Relaxed crystal structures

LuNi4Ag (F-43m), relaxed in r2SCAN:
{"group": "F-43m", "cell": {"a": 6.86}, "sites": [["Lu", "4a", 0, 0, 0], ["Ni", "16e", 0.6245, 0.6245, 0.6245], ["Ag", "4c", 0.25, 0.25, 0.25]]}

MgNi4In (F-43m), relaxed in r2SCAN:
{"group": "F-43m", "cell": {"a": 6.803}, "sites": [["In", "4a", 0, 0, 0], ["Ni", "16e", 0.625, 0.625, 0.625], ["Mg", "4c", 0.25, 0.25, 0.25]]}

CaNi4In (F-43m), relaxed in r2SCAN:
{"group": "F-43m", "cell": {"a": 6.979}, "sites": [["Ca", "4a", 0, 0, 0], ["Ni", "16e", 0.6239, 0.6239, 0.6239], ["In", "4c", 0.25, 0.25, 0.25]]}

YbNi4In (F-43m), relaxed in r2SCAN:
{"group": "F-43m", "cell": {"a": 6.949}, "sites": [["Yb", "4a", 0, 0, 0], ["Ni", "16e", 0.6241, 0.6241, 0.6241], ["In", "4c", 0.25, 0.25, 0.25]]}

CaNi4Sn (F-43m), relaxed in r2SCAN:
{"group": "F-43m", "cell": {"a": 6.976}, "sites": [["Ca", "4a", 0, 0, 0], ["Ni", "16e", 0.6239, 0.6239, 0.6239], ["Sn", "4c", 0.25, 0.25, 0.25]]}

YNi4In (F-43m), relaxed in r2SCAN:
{"group": "F-43m", "cell": {"a": 6.989}, "sites": [["Y", "4a", 0, 0, 0], ["Ni", "16e", 0.6238, 0.6238, 0.6238], ["In", "4c", 0.25, 0.25, 0.25]]}

YNi4In (P63mc), relaxed in r2SCAN:
{"group": "P6_3mc", "cell": {"a": 4.953, "c": 8.061}, "sites": [["Y", "2b", "1/3", "2/3", 0.063], ["In", "2b", "1/3", "2/3", 0.4377], ["Ni", "2a", 0, 0, -0.0124], ["Ni", "6c", 0.834, 0.166, 0.2445]]}

YNi4In (Cmmm), relaxed in r2SCAN:
{"group": "Cmmm", "cell": {"a": 4.957, "b": 8.931, "c": 4.067}, "sites": [["Y", "2a", 0, 0, 0], ["In", "2c", 0.5, 0, 0.5], ["Ni", "4i", 0, 0.3105, 0], ["Ni", "4f", 0.25, 0.25, 0.5]]}
